Relaxed crystal structures

Co5Al8 (I-43m), relaxed in r2SCAN:
{"group": "I-43m", "cell": {"a": 8.68}, "sites": [["Co", "8c", 0.1721, 0.1721, 0.1721], ["Co", "12e", 0.3643, 0, 0], ["Al", "8c", 0.3954, 0.3954, 0.3954], ["Al", "24g", 0.1912, 0.1912, 0.4578]]}
